Relaxed structures: Pm-3m Ti3AlN(100) on R-3m RbErS2(0001)

5 cells of Ti3AlN(100) on 6 of RbErS2(0001), with [010] along [11-20]; the film is strained by +1.1% and −2.7% in the plane and +1.1% along its normal. The learned potential PET-MAD placed the film on the substrate, for up to three pairs of terminations. DFT then relaxed up to 6 Å on each side of the interface, with the rest of the substrate held and the rest of the film rigid, and the same atoms of each slab alone.

The interface (15 Al, 18 Er, 15 N, 18 Rb, 36 S and 45 Ti atoms), relaxed in r2SCAN+rVV10:
147
Lattice="-1.9996 3.4635 0 -17.9968 -10.3904 0 0 0 50.4" pbc="T T F"
Rb -16.019 -6.94 6.948
Rb -10.021 -3.477 6.948
Rb -4.022 -0.013 6.948
S -17.998 -8.079 9.032
S -14.004 -8.083 9.011
S -11.999 -4.616 9.032
S -8.005 -4.62 9.011
S -6 -1.153 9.032
S -2.006 -1.156 9.011
Er -16.018 -9.246 10.524
Er -13.988 -5.767 10.49
Er -10.019 -5.783 10.524
Er -7.989 -2.304 10.49
Er -4.021 -2.319 10.524
Er -1.99 1.16 10.49
S -15.988 -6.919 12.01
S -12.013 -6.933 12.01
S -9.989 -3.455 12.01
S -6.014 -3.469 12.01
S -3.99 0.008 12.01
S -0.015 -0.006 12.01
Rb -17.997 -8.081 14.328
Rb -13.997 -8.081 14.328
Rb -11.998 -4.618 14.328
Rb -7.999 -4.618 14.328
Rb -5.999 -1.154 14.328
Rb -2 -1.154 14.328
S -15.997 -9.236 16.672
S -13.998 -5.772 16.672
S -9.998 -5.772 16.672
S -7.999 -2.309 16.672
S -3.999 -2.309 16.672
S -2 1.155 16.672
Er -15.997 -6.927 18.133
Er -11.998 -6.927 18.133
Er -9.998 -3.463 18.133
Er -5.999 -3.463 18.133
Er -3.999 0 18.133
Er 0 0 18.133
S -17.997 -8.081 19.593
S -13.997 -8.081 19.593
S -11.998 -4.618 19.593
S -7.999 -4.618 19.593
S -5.999 -1.154 19.593
S -2 -1.154 19.593
Rb -15.997 -9.236 21.937
Rb -13.998 -5.772 21.937
Rb -9.998 -5.772 21.937
Rb -7.999 -2.309 21.937
Rb -3.999 -2.309 21.937
Rb -2 1.155 21.937
S -19.982 -6.92 24.268
S -16.004 -6.932 24.266
S -13.985 -3.457 24.266
S -10.008 -3.47 24.264
S -7.987 0.005 24.262
S -4.007 -0.005 24.264
Er -15.981 -4.61 25.73
Er -9.982 -1.147 25.728
Er -3.984 2.317 25.728
Er -18.011 -8.091 25.766
Er -12.014 -4.629 25.761
Er -6.016 -1.166 25.76
S -17.987 -5.768 27.185
S -14.003 -5.777 27.171
S -11.992 -2.307 27.182
S -8.008 -2.316 27.166
S -2.007 1.149 27.17
S -5.995 1.155 27.178
Rb -15.978 -6.916 29.321
Rb -9.999 -3.465 29.318
Rb -3.989 0.003 29.311
Ti -16.427 -7.298 33.039
Al -19.209 -6.595 33.023
Ti -12.828 -5.219 32.99
Al -15.646 -4.536 33.013
Ti -9.225 -3.14 33.036
Al -12.008 -2.436 33.012
Ti -5.632 -1.065 33.01
Al -8.44 -0.377 33.026
Ti -2.022 1.019 33.004
Al -4.83 1.709 33.01
N -16.427 -7.296 35.041
N -12.827 -5.218 35.01
Ti -13.826 -3.486 35.03
N -9.225 -3.139 35.039
N -5.63 -1.063 35.023
N -2.025 1.018 35.019
Ti -3.033 2.745 35.047
Ti -18.226 -8.336 35.098
Ti -14.624 -6.256 35.09
Ti -17.422 -5.562 35.085
Ti -11.028 -4.18 35.09
Ti -7.426 -2.101 35.1
Ti -10.232 -1.411 35.083
Ti -3.827 -0.022 35.082
Ti -6.621 0.674 35.053
Ti -16.422 -7.294 37.107
Al -19.228 -6.605 37.108
Ti -12.826 -5.218 37.091
Al -15.621 -4.522 37.105
Ti -9.23 -3.142 37.106
Al -12.03 -2.449 37.104
Ti -5.621 -1.058 37.098
Al -8.424 -0.367 37.108
Ti -2.034 1.013 37.095
Al -4.827 1.71 37.101
Ti -18.225 -8.336 39.175
N -16.425 -7.294 39.167
Ti -14.626 -6.258 39.175
Ti -17.426 -5.562 39.173
N -12.826 -5.216 39.167
Ti -11.026 -4.18 39.175
Ti -13.826 -3.484 39.173
N -9.226 -3.138 39.167
Ti -7.427 -2.102 39.175
Ti -10.227 -1.406 39.173
N -5.627 -1.06 39.167
Ti -3.827 -0.023 39.175
Ti -6.628 0.672 39.173
N -2.028 1.018 39.167
Ti -3.028 2.75 39.173
Ti -16.426 -7.295 41.24
Al -19.224 -6.604 41.248
Ti -12.827 -5.217 41.24
Al -15.624 -4.525 41.248
Ti -9.228 -3.139 41.24
Al -12.025 -2.447 41.248
Ti -5.628 -1.06 41.24
Al -8.426 -0.369 41.248
Ti -2.029 1.018 41.24
Al -4.826 1.709 41.248
Ti -18.226 -8.335 43.129
Ti -14.627 -6.257 43.129
Ti -17.426 -5.566 43.121
Ti -11.027 -4.179 43.129
Ti -13.826 -3.488 43.121
Ti -7.428 -2.101 43.129
Ti -10.227 -1.41 43.121
Ti -3.829 -0.023 43.129
Ti -6.628 0.668 43.121
Ti -3.028 2.746 43.121
N -16.425 -7.297 43.463
N -12.825 -5.219 43.463
N -9.226 -3.141 43.463
N -5.627 -1.063 43.463
N -2.027 1.015 43.463

The strained slab of Pm-3m Ti3AlN(100) alone (15 Al, 15 N and 45 Ti atoms), relaxed in r2SCAN+rVV10:
75
Lattice="-1.9996 3.4635 0 -17.9968 -10.3904 0 0 0 24" pbc="T T F"
Ti -16.418 -7.296 6.775
Al -19.217 -6.603 6.803
Ti -12.818 -5.218 6.775
Al -15.618 -4.525 6.803
Ti -9.219 -3.14 6.775
Al -12.019 -2.447 6.803
Ti -5.619 -1.062 6.774
Al -8.419 -0.369 6.803
Ti -2.02 1.016 6.775
Al -4.82 1.709 6.803
N -16.418 -7.296 8.785
Ti -17.418 -5.564 8.826
N -12.818 -5.218 8.786
Ti -13.818 -3.486 8.827
N -9.219 -3.14 8.785
Ti -10.219 -1.408 8.826
N -5.62 -1.062 8.785
Ti -6.619 0.67 8.826
N -2.02 1.016 8.785
Ti -3.02 2.748 8.826
Ti -18.217 -8.335 8.861
Ti -14.618 -6.257 8.861
Ti -11.019 -4.179 8.862
Ti -7.419 -2.101 8.861
Ti -3.82 -0.023 8.861
Ti -16.418 -7.297 10.86
Al -19.218 -6.603 10.869
Ti -12.819 -5.218 10.861
Al -15.618 -4.525 10.869
Ti -9.219 -3.14 10.86
Al -12.019 -2.447 10.869
Ti -5.62 -1.062 10.86
Al -8.419 -0.369 10.869
Ti -2.021 1.016 10.86
Al -4.82 1.709 10.869
Ti -18.218 -8.337 12.937
N -16.418 -7.295 12.929
Ti -14.619 -6.259 12.937
Ti -17.419 -5.563 12.935
N -12.819 -5.217 12.929
Ti -11.019 -4.18 12.937
Ti -13.819 -3.485 12.935
N -9.219 -3.139 12.929
Ti -7.42 -2.102 12.937
Ti -10.22 -1.407 12.935
N -5.62 -1.061 12.929
Ti -3.82 -0.024 12.937
Ti -6.621 0.671 12.935
N -2.021 1.017 12.929
Ti -3.021 2.749 12.935
Ti -16.419 -7.296 15.002
Al -19.217 -6.604 15.01
Ti -12.82 -5.217 15.002
Al -15.617 -4.526 15.01
Ti -9.221 -3.139 15.002
Al -12.018 -2.448 15.01
Ti -5.621 -1.061 15.002
Al -8.419 -0.37 15.01
Ti -2.022 1.017 15.002
Al -4.819 1.708 15.01
Ti -18.219 -8.336 16.891
Ti -14.62 -6.258 16.891
Ti -17.419 -5.567 16.883
Ti -11.02 -4.18 16.891
Ti -13.819 -3.489 16.883
Ti -7.421 -2.102 16.891
Ti -10.22 -1.411 16.883
Ti -3.822 -0.024 16.891
Ti -6.621 0.668 16.883
Ti -3.021 2.746 16.883
N -16.418 -7.298 17.225
N -12.818 -5.22 17.225
N -9.219 -3.142 17.225
N -5.62 -1.064 17.225
N -2.021 1.014 17.225

The interface (15 Al, 18 Er, 15 N, 18 Rb, 36 S and 45 Ti atoms), relaxed in r2SCAN+rVV10:
147
Lattice="-1.9996 3.4635 0 -17.9968 -10.3904 0 0 0 50.4" pbc="T T F"
Rb -16.019 -6.94 7.203
Rb -10.021 -3.477 7.203
Rb -4.022 -0.013 7.203
S -17.998 -8.079 9.287
S -14.004 -8.083 9.266
S -11.999 -4.616 9.287
S -8.005 -4.62 9.266
S -6 -1.153 9.287
S -2.006 -1.156 9.266
Er -13.988 -5.767 10.745
Er -7.989 -2.304 10.745
Er -1.99 1.16 10.745
Er -16.018 -9.246 10.78
Er -10.019 -5.783 10.78
Er -4.021 -2.319 10.78
S -15.988 -6.919 12.265
S -12.013 -6.933 12.265
S -9.989 -3.455 12.265
S -6.014 -3.469 12.265
S -3.99 0.008 12.265
S -0.015 -0.006 12.265
Rb -17.997 -8.081 14.583
Rb -13.997 -8.081 14.583
Rb -11.998 -4.618 14.583
Rb -7.999 -4.618 14.583
Rb -5.999 -1.154 14.583
Rb -2 -1.154 14.583
S -15.997 -9.236 16.927
S -13.998 -5.772 16.927
S -9.998 -5.772 16.927
S -7.999 -2.309 16.927
S -3.999 -2.309 16.927
S -2 1.155 16.927
Er -15.997 -6.927 18.388
Er -11.998 -6.927 18.388
Er -9.998 -3.463 18.388
Er -5.999 -3.463 18.388
Er -3.999 0 18.388
Er 0 0 18.388
S -17.997 -8.081 19.848
S -13.997 -8.081 19.848
S -11.998 -4.618 19.848
S -7.999 -4.618 19.848
S -5.999 -1.154 19.848
S -2 -1.154 19.848
Rb -15.997 -9.236 22.192
Rb -13.998 -5.772 22.192
Rb -9.998 -5.772 22.192
Rb -7.999 -2.309 22.192
Rb -3.999 -2.309 22.192
Rb -2 1.155 22.192
S -17.993 -10.386 24.524
S -16.007 -6.93 24.527
S -11.985 -6.917 24.533
S -10.008 -3.466 24.536
S -5.991 -3.456 24.534
S -4.013 -0.005 24.533
Er -18.02 -8.092 26.016
Er -13.984 -8.071 25.99
Er -12.017 -4.625 26.031
Er -7.987 -4.607 26
Er -6.02 -1.163 26.027
Er -1.987 -1.144 25.996
S -16.001 -9.235 27.437
S -14.008 -5.776 27.438
S -8.006 -2.31 27.448
S -2.009 1.152 27.439
S -9.997 -5.767 27.461
S -4.001 -2.306 27.455
Rb -16.007 -6.928 29.55
Rb -9.984 -3.446 29.582
Rb -4.006 0.003 29.574
N -15.936 -6.82 32.703
N -12.325 -4.735 32.747
N -8.749 -2.671 32.711
N -5.128 -0.581 32.706
N -1.547 1.488 32.757
Ti -11.327 -6.468 33.028
Ti -14.145 -5.786 33.037
Ti -6.938 -1.625 32.952
Ti -0.545 -0.243 33.031
Ti -14.936 -8.552 33.081
Ti -17.724 -7.851 33.067
Ti -7.745 -4.4 33.05
Ti -4.132 -2.314 33.053
Ti -10.527 -3.696 33.16
Ti -3.35 0.447 33.153
Al -16.734 -9.589 34.943
Al -13.135 -7.511 34.932
Al -5.938 -3.356 34.899
Ti -15.923 -6.812 34.951
Al -9.532 -5.431 34.975
Ti -12.373 -4.763 34.966
Ti -8.66 -2.619 34.952
Al -2.345 -1.282 34.973
Ti -5.214 -0.629 34.95
Ti -1.513 1.508 34.97
Ti -14.933 -8.549 37.018
Ti -17.732 -7.856 37.039
N -15.935 -6.819 37.024
Ti -11.344 -6.477 37.034
Ti -14.138 -5.781 37.047
N -12.335 -4.74 37.03
Ti -7.721 -4.385 37.022
Ti -10.533 -3.699 36.997
N -8.736 -2.662 37.023
Ti -4.155 -2.326 37.021
N -5.141 -0.587 37.022
Ti -0.534 -0.236 37.036
Ti -3.344 0.451 37.002
N -1.54 1.492 37.031
Ti -6.938 -1.624 37.069
Al -16.737 -9.591 39.079
Al -13.137 -7.512 39.079
Ti -15.935 -6.818 39.102
Al -9.538 -5.434 39.079
Ti -12.336 -4.74 39.102
Al -5.939 -3.356 39.079
Ti -8.737 -2.662 39.102
Al -2.339 -1.278 39.079
Ti -5.137 -0.584 39.102
Ti -1.538 1.494 39.102
Ti -17.738 -7.86 41.147
Ti -14.139 -5.782 41.147
Ti -10.54 -3.704 41.147
Ti -6.94 -1.626 41.147
Ti -3.341 0.452 41.147
Ti -14.936 -8.547 41.174
N -15.939 -6.818 41.167
Ti -11.336 -6.469 41.174
N -12.34 -4.74 41.167
Ti -7.737 -4.391 41.174
N -8.74 -2.662 41.167
Ti -4.138 -2.313 41.174
N -5.141 -0.584 41.167
Ti -0.538 -0.235 41.174
N -1.541 1.494 41.167
Al -16.733 -9.587 43.14
Al -13.134 -7.509 43.14
Al -9.535 -5.431 43.14
Al -5.935 -3.353 43.14
Al -2.336 -1.275 43.14
Ti -15.934 -6.817 43.193
Ti -12.335 -4.739 43.193
Ti -8.735 -2.661 43.193
Ti -5.136 -0.583 43.193
Ti -1.537 1.495 43.193

The strained slab of Pm-3m Ti3AlN(100) alone (15 Al, 15 N and 45 Ti atoms), relaxed in r2SCAN+rVV10:
75
Lattice="-1.9996 3.4635 0 -17.9968 -10.3904 0 0 0 24" pbc="T T F"
N -15.936 -6.819 6.756
N -12.337 -4.741 6.756
N -8.738 -2.663 6.756
N -5.138 -0.585 6.756
N -1.539 1.493 6.756
Ti -14.936 -8.551 7.067
Ti -17.736 -7.858 7.089
Ti -11.337 -6.473 7.067
Ti -14.137 -5.78 7.09
Ti -7.738 -4.395 7.067
Ti -10.537 -3.702 7.089
Ti -4.138 -2.317 7.067
Ti -6.938 -1.624 7.09
Ti -0.539 -0.239 7.067
Ti -3.338 0.454 7.089
Al -16.736 -9.59 8.967
Al -13.137 -7.512 8.967
Ti -15.936 -6.819 8.986
Al -9.537 -5.434 8.967
Ti -12.336 -4.741 8.986
Al -5.938 -3.356 8.967
Ti -8.737 -2.663 8.986
Al -2.338 -1.278 8.967
Ti -5.138 -0.585 8.986
Ti -1.539 1.493 8.986
Ti -14.936 -8.551 11.055
Ti -17.735 -7.858 11.061
N -15.936 -6.819 11.057
Ti -11.337 -6.473 11.055
Ti -14.136 -5.78 11.061
N -12.337 -4.741 11.057
Ti -7.737 -4.394 11.055
Ti -10.537 -3.702 11.06
N -8.737 -2.663 11.057
Ti -4.138 -2.316 11.055
Ti -6.938 -1.624 11.061
N -5.138 -0.585 11.057
Ti -0.538 -0.238 11.055
Ti -3.338 0.454 11.061
N -1.539 1.493 11.057
Al -16.736 -9.591 13.11
Al -13.137 -7.513 13.11
Ti -15.935 -6.818 13.133
Al -9.538 -5.434 13.11
Ti -12.336 -4.74 13.133
Al -5.938 -3.356 13.11
Ti -8.736 -2.662 13.133
Al -2.339 -1.278 13.11
Ti -5.137 -0.584 13.133
Ti -1.538 1.494 13.133
Ti -14.935 -8.548 15.205
Ti -17.738 -7.86 15.178
N -15.938 -6.818 15.198
Ti -11.336 -6.47 15.205
Ti -14.138 -5.782 15.178
N -12.339 -4.74 15.198
Ti -7.737 -4.391 15.205
Ti -10.539 -3.704 15.178
N -8.74 -2.662 15.198
Ti -4.137 -2.313 15.205
Ti -6.94 -1.626 15.178
N -5.14 -0.584 15.198
Ti -0.538 -0.235 15.205
Ti -3.34 0.452 15.178
N -1.541 1.494 15.198
Al -16.733 -9.587 17.171
Al -13.134 -7.509 17.171
Ti -15.934 -6.817 17.224
Al -9.534 -5.431 17.171
Ti -12.334 -4.739 17.224
Al -5.935 -3.353 17.171
Ti -8.735 -2.661 17.224
Al -2.336 -1.275 17.171
Ti -5.136 -0.583 17.224
Ti -1.536 1.495 17.224
